Relaxed surfaces of Ni5ZrB2O10 (Pmc21)

Miller indices refer to the conventional cell with roughly a = 3.1 Å, b = 9.4 Å, c = 12.5 Å. A slab's termination, or an adsorbate's site, needn't be the most stable one. Unless it was free, the lattice is the bulk crystal's, which may come from another functional.

A (120) slab (16 B, 40 Ni, 80 O and 8 Zr atoms, net moment 16 μB), relaxed in r2SCAN with the first 70 atoms held:
144
Lattice="11.0885 0 0 0 12.3585 0 0 0 25.18" pbc="T T F"
O 6.929 1.687 10.742
O 1.332 4.397 10.706
O 4.052 5.2 10.67
O 9.588 7.868 10.665
O 6.906 8.722 10.726
O 4.208 0.224 10.776
O 9.736 0.549 10.765
O 9.762 2.924 10.783
O 4.193 10.18 10.766
O 1.45 11.448 10.786
B 10.338 1.728 11.174
Ni 7.646 3.405 11.228
Zr 10.444 4.891 11.245
Ni 7.673 7.007 11.246
Ni 4.905 8.227 11.248
B 4.763 11.379 11.153
Ni 7.614 12.343 11.206
Ni 2.297 0.828 11.36
Ni 5.065 2.048 11.357
Ni 2.356 6.163 11.4
B 10.72 7.908 11.432
Ni 2.324 9.584 11.378
Zr 10.614 11.071 11.36
B 5.206 5.2 11.453
O 5.777 4.001 11.839
O 8.52 5.268 11.819
O 5.762 6.403 11.829
O 0.234 6.728 11.84
O 0.208 9.103 11.823
O 0.382 1.689 11.94
O 3.064 2.542 11.88
O 3.041 7.867 11.864
O 8.638 10.576 11.9
O 5.918 11.38 11.935
Ni 6.798 9.593 12.531
Ni 1.428 3.414 12.649
O 2.308 5.2 13.245
O 7.844 7.868 13.24
O 7.992 0.549 13.34
O 5.185 1.687 13.316
O 10.676 4.397 13.28
O 5.162 8.722 13.3
O 2.449 10.18 13.341
O 2.464 0.224 13.351
O 8.018 2.924 13.357
O 10.795 11.448 13.361
B 8.595 1.728 13.748
B 3.02 11.379 13.727
Ni 5.902 3.405 13.802
Zr 8.7 4.891 13.82
Ni 5.929 7.007 13.82
Ni 3.161 8.227 13.823
Ni 5.87 12.343 13.78
Ni 0.553 0.828 13.934
Ni 3.321 2.048 13.932
Zr 8.87 11.071 13.935
B 3.463 5.2 14.027
Ni 0.612 6.163 13.974
B 8.976 7.908 14.006
Ni 0.58 9.584 13.952
O 4.033 4.001 14.414
O 6.776 5.268 14.394
O 4.018 6.403 14.404
O 9.579 6.728 14.415
O 1.298 7.867 14.438
O 9.553 9.103 14.397
O 9.727 1.689 14.515
O 1.32 2.542 14.454
O 6.894 10.576 14.474
O 4.175 11.38 14.509
O 0.513 6.984 7.921
Ni 4.739 3.694 7.955
O 3.005 4.49 8.132
O 8.575 1.704 8.159
O 5.738 5.24 8.228
O 3.12 11.366 8.221
O 5.903 0.238 8.336
O 0.369 0.57 8.264
O 0.402 2.991 8.312
O 8.495 8.599 8.269
O 5.948 10.201 8.336
B 0.982 1.77 8.612
Zr 1.135 5.004 8.61
B 6.509 11.404 8.629
B 1.417 7.661 8.704
Ni 9.39 0.122 8.765
Ni 4.02 0.645 8.814
Ni 6.779 1.945 8.825
Ni 9.409 3.267 8.758
Ni 9.373 7.023 8.775
Ni 6.66 8.34 8.764
O 1.635 9.006 8.825
Ni 4.116 9.745 8.784
Zr 1.275 11.089 8.766
B 6.936 5.179 8.916
Ni 4.111 6.231 8.939
O 7.494 3.943 9.226
O 10.196 5.178 9.226
O 4.766 7.967 9.186
O 2.156 1.697 9.343
O 4.742 2.449 9.304
O 7.506 6.363 9.301
O 7.729 11.44 9.35
O 10.359 10.681 9.355
O 2.173 6.739 9.452
Ni 8.593 9.638 9.901
Ni 3.082 3.404 10.097
Ni 5.144 9.583 15.083
Ni 10.722 3.459 15.279
O 6.054 0.56 15.728
O 8.956 4.502 15.825
O 0.497 5.26 15.83
O 6.071 7.876 15.837
O 0.72 0.183 15.879
O 3.484 8.628 15.876
O 3.46 1.788 15.994
O 0.732 10.122 15.954
O 9.118 11.358 15.954
Ni 4.115 0.052 16.241
B 1.29 11.358 16.264
Ni 9.941 0.844 16.405
Ni 1.566 2.16 16.416
O 6.591 2.827 16.355
Ni 4.111 3.566 16.396
Zr 6.951 4.91 16.414
Ni 9.924 6.302 16.415
Ni 4.206 6.824 16.366
Ni 1.447 8.124 16.355
Ni 9.906 9.446 16.422
B 6.809 1.482 16.476
B 1.717 5.225 16.551
B 7.244 7.949 16.568
Zr 7.091 11.183 16.57
O 2.278 4.022 16.844
O 2.323 6.418 16.844
O 10.82 2.42 16.911
O 7.857 6.749 16.916
O 7.824 9.171 16.868
O 5.106 5.186 16.959
O 10.74 7.883 17.021
O 5.221 10.669 17.048
O 2.488 11.42 16.952
Ni 3.487 9.873 17.225
O 7.713 0.805 17.259

A (100) slab (16 B, 40 Ni, 80 O and 8 Zr atoms, net moment 16 μB), relaxed in r2SCAN:
144
Lattice="9.1805 0 0 0 12.3585 0 0 0 27.4376" pbc="T T F"
O 2.958 5.197 7.42
O 1.304 1.74 7.622
O 3.218 10.803 7.625
Ni 2.193 3.37 7.693
Ni 2.033 6.943 7.728
Ni 2.22 0.16 7.845
O 1.181 8.562 7.752
O 3.917 3.074 8.711
O 5.74 6.657 8.841
O 3.926 0.666 8.881
B 4.601 1.875 8.924
Zr 4.231 5.205 8.908
Zr 4.6 10.938 8.928
O 3.576 7.434 9.029
B 4.933 7.767 8.955
Ni 2.103 9.667 9.013
O 5.403 9.039 9.062
O 8.316 0.268 9.201
O 5.928 1.877 9.165
Ni 0.152 1.95 9.214
O 0.949 3.892 9.157
O 8.051 5.032 9.193
B 0.226 5.087 9.179
O 0.867 6.302 9.22
Ni 9.095 8.31 9.186
O 8.281 10.214 9.176
O 1.167 11.425 9.158
B 8.925 11.41 9.163
Ni 7.034 3.433 9.368
O 5.743 4.472 10.478
Ni 7.026 6.173 10.482
Ni 6.979 9.621 10.547
O 5.962 11.468 10.517
Ni 6.998 0.809 10.6
O 3.165 5.219 10.622
O 7.836 7.887 10.595
O 1.29 8.722 10.627
O 3.404 10.645 10.559
O 1.362 1.68 10.712
Ni 2.153 3.425 10.726
Ni 2.164 6.976 10.681
Ni 2.131 12.314 10.726
O 7.971 2.508 10.779
O 3.658 2.917 12.149
Zr 4.586 4.85 12.116
O 5.495 6.757 12.125
O 3.415 7.906 12.136
B 4.781 7.939 12.141
Ni 9.049 8.236 12.146
Zr 4.82 11.15 12.125
O 8.249 0.21 12.221
O 3.613 0.539 12.184
B 4.344 1.719 12.179
O 5.71 1.664 12.217
O 0.928 4.001 12.225
B 0.223 5.196 12.192
O 8.013 5.186 12.167
O 0.887 6.403 12.188
O 5.477 9.136 12.165
Ni 2.212 9.603 12.155
O 8.201 10.176 12.157
O 1.126 11.352 12.207
B 8.906 11.362 12.19
Ni 0.116 2.02 12.254
Ni 7.006 3.395 12.261
Ni 2.191 3.417 13.744
O 5.809 4.402 13.743
O 3.228 5.269 13.654
Ni 7.02 6.158 13.684
Ni 2.191 6.991 13.684
O 7.842 7.866 13.678
O 1.252 8.708 13.668
Ni 6.989 9.596 13.693
O 3.371 10.581 13.694
Ni 6.989 0.812 13.754
O 1.339 1.687 13.76
O 7.928 2.529 13.769
O 5.952 11.449 13.784
Ni 2.16 12.338 13.754
B 0.275 5.183 15.247
O 8.055 5.173 15.231
O 0.932 6.389 15.217
O 3.47 7.843 15.221
Ni 9.064 8.199 15.184
Ni 2.174 9.574 15.176
O 8.253 10.181 15.212
B 8.957 11.376 15.245
O 8.293 0.223 15.25
O 3.686 0.577 15.313
O 5.766 1.727 15.302
B 4.4 1.76 15.297
Ni 0.132 2.057 15.291
O 3.704 2.957 15.272
Ni 6.968 3.424 15.283
O 0.98 3.997 15.28
Zr 4.36 4.971 15.312
O 5.567 6.719 15.253
B 4.836 7.898 15.259
O 5.523 9.096 15.288
Zr 4.594 11.029 15.321
O 1.168 11.365 15.27
Ni 7.049 6.135 16.711
O 7.818 7.859 16.726
O 1.209 8.687 16.659
Ni 7.028 9.604 16.712
Ni 7.016 0.797 16.756
O 1.345 1.708 16.842
O 7.89 2.543 16.811
Ni 2.183 6.988 16.838
O 6.015 11.398 16.815
Ni 2.201 3.442 16.891
O 5.776 4.466 16.879
O 3.219 5.289 16.921
O 3.437 10.651 16.96
Ni 2.154 12.352 16.955
Ni 2.146 9.612 18.069
O 8.314 0.123 18.217
O 0.864 6.447 18.236
Ni 9.028 8.13 18.224
O 1.129 11.212 18.245
Ni 0.085 2.13 18.251
O 0.899 4.035 18.261
B 0.256 5.231 18.275
O 8.014 5.246 18.28
O 3.252 8.056 18.272
O 8.232 10.072 18.28
B 8.954 11.267 18.259
O 5.604 1.255 18.409
O 3.777 2.86 18.376
Ni 7.078 3.488 18.424
B 4.248 1.588 18.483
Zr 4.581 4.759 18.51
B 4.58 8.054 18.514
Zr 4.949 11.385 18.53
O 3.44 0.478 18.597
O 5.255 6.846 18.557
O 5.263 9.253 18.727
Ni 6.96 6.34 19.593
Ni 7.148 0.764 19.71
O 8 2.383 19.686
Ni 6.987 9.549 19.745
O 5.963 4.624 19.812
O 7.877 7.919 19.815
O 6.223 11.376 20.018

A (110) slab (16 B, 40 Ni, 80 O and 8 Zr atoms, net moment 16.2 μB), relaxed in r2SCAN with the first 53 atoms held:
144
Lattice="9.6927 0 0 0 12.3585 0 0 0 26.7386" pbc="T T F"
O 7.307 0.224 11.21
O 7.29 10.18 11.204
B 7.943 11.379 11.425
Ni 8.288 2.048 11.542
Ni 8.105 8.227 11.48
B 8.45 5.2 11.597
O 9.103 4.001 11.818
O 9.086 6.403 11.812
O 4.516 4.397 11.906
O 9.264 11.38 11.873
O 4.652 11.448 11.952
Ni 0.578 9.593 12.214
Ni 5.62 0.828 12.28
Ni 5.688 6.163 12.303
Ni 5.651 9.584 12.29
O 6.498 2.542 12.577
O 1.775 7.868 12.619
O 6.472 7.867 12.569
O 1.944 0.549 12.676
O 1.973 2.924 12.686
B 2.633 1.728 12.91
Zr 2.754 4.891 12.951
Zr 2.949 11.071 13.017
B 3.07 7.908 13.058
O 3.928 1.689 13.348
O 3.759 6.728 13.291
O 3.729 9.103 13.281
O 8.924 1.687 13.399
O 8.898 8.722 13.39
Ni 0.052 3.405 13.677
Ni 0.082 7.007 13.687
Ni 0.015 12.343 13.665
Ni 5.124 3.414 13.754
O 1.051 5.268 14.015
O 6.131 5.2 14.095
O 6.293 10.18 14.149
O 1.187 10.576 14.061
O 6.31 0.224 14.155
Ni 7.107 8.227 14.425
B 6.946 11.379 14.37
Ni 7.291 2.048 14.487
B 7.452 5.2 14.542
O 8.105 4.001 14.763
O 8.088 6.403 14.757
O 8.267 11.38 14.818
O 3.519 4.397 14.851
O 3.654 11.448 14.897
Ni 4.623 0.828 15.225
Ni 4.69 6.163 15.248
Ni 4.653 9.584 15.236
Ni 9.274 9.593 15.159
O 5.501 2.542 15.522
O 5.474 7.867 15.514
O 1.152 1.732 7.596
O 0.997 8.58 7.761
Ni 1.91 3.382 7.979
O 2.745 5.21 8.011
Ni 1.874 6.98 8.015
Ni 1.896 0.09 8.082
Ni 7.068 3.636 8.335
O 8.021 5.239 8.297
O 2.9 10.771 8.291
O 8.287 0.205 8.369
O 8.296 10.141 8.394
B 8.897 11.354 8.562
Ni 9.244 1.906 8.711
B 9.322 5.194 8.728
Ni 9.073 8.311 8.697
O 0.257 3.971 8.914
O 0.246 6.387 9.006
O 0.524 11.386 9.04
O 5.717 11.411 8.968
O 5.523 4.446 9.076
Ni 1.555 9.643 9.287
Ni 6.639 0.653 9.366
Ni 6.646 9.718 9.358
Ni 6.668 6.192 9.483
O 7.391 7.924 9.566
O 7.453 2.431 9.657
O 2.981 2.993 9.716
Zr 3.709 5.029 9.703
O 2.816 7.759 9.689
O 2.916 0.618 9.811
Zr 4.019 11.084 9.839
B 3.626 1.786 9.985
B 4.115 7.899 10.12
O 4.717 9.109 10.33
O 4.918 1.728 10.409
O 4.828 6.736 10.367
O 0.242 1.694 10.517
O 0.178 8.683 10.508
Ni 1.064 3.429 10.759
Ni 1.093 6.982 10.808
Ni 1.046 12.323 10.795
Ni 6.013 3.431 10.877
O 2.061 5.247 11.068
O 7.128 5.185 11.187
O 2.147 10.571 11.169
O 0.687 0.553 15.556
O 0.714 7.893 15.578
O 1.077 2.907 15.811
B 1.503 1.61 15.906
Zr 1.756 4.909 15.908
B 2.002 7.98 16.009
Zr 1.997 11.273 16.039
O 2.712 6.797 16.204
O 7.897 8.713 16.24
O 2.737 1.178 16.333
O 2.627 9.186 16.265
O 7.944 1.757 16.404
Ni 8.619 0.026 16.573
Ni 8.705 3.492 16.614
Ni 4.217 3.51 16.711
Ni 8.793 7.011 16.722
O 5.129 5.246 17.012
O 5.347 0.199 17.076
O 5.341 10.136 17.081
O 0.106 5.161 17.208
Ni 6.287 2.142 17.345
Ni 6.193 8.176 17.283
B 5.991 11.356 17.272
B 6.494 5.231 17.426
O 0.282 10.971 17.36
O 7.109 4.027 17.585
O 7.099 6.433 17.586
O 7.31 11.336 17.627
Ni 8.353 9.738 17.82
O 2.622 4.745 17.901
Ni 3.817 6.396 17.969
Ni 3.72 9.476 18.029
O 2.823 11.247 17.991
Ni 3.7 0.876 18.139
O 4.63 2.512 18.24
O 9.299 8.156 18.359
O 4.635 7.937 18.452
Zr 1.012 4.898 18.968
Zr 1.133 11.326 19.14
B 0.633 8.115 19.249
O 2.164 0.923 19.423
B 0.928 1.559 19.509
O 0.749 2.936 19.458
O 9.623 0.593 19.572
O 1.113 6.83 19.587
O 1.16 9.331 19.71
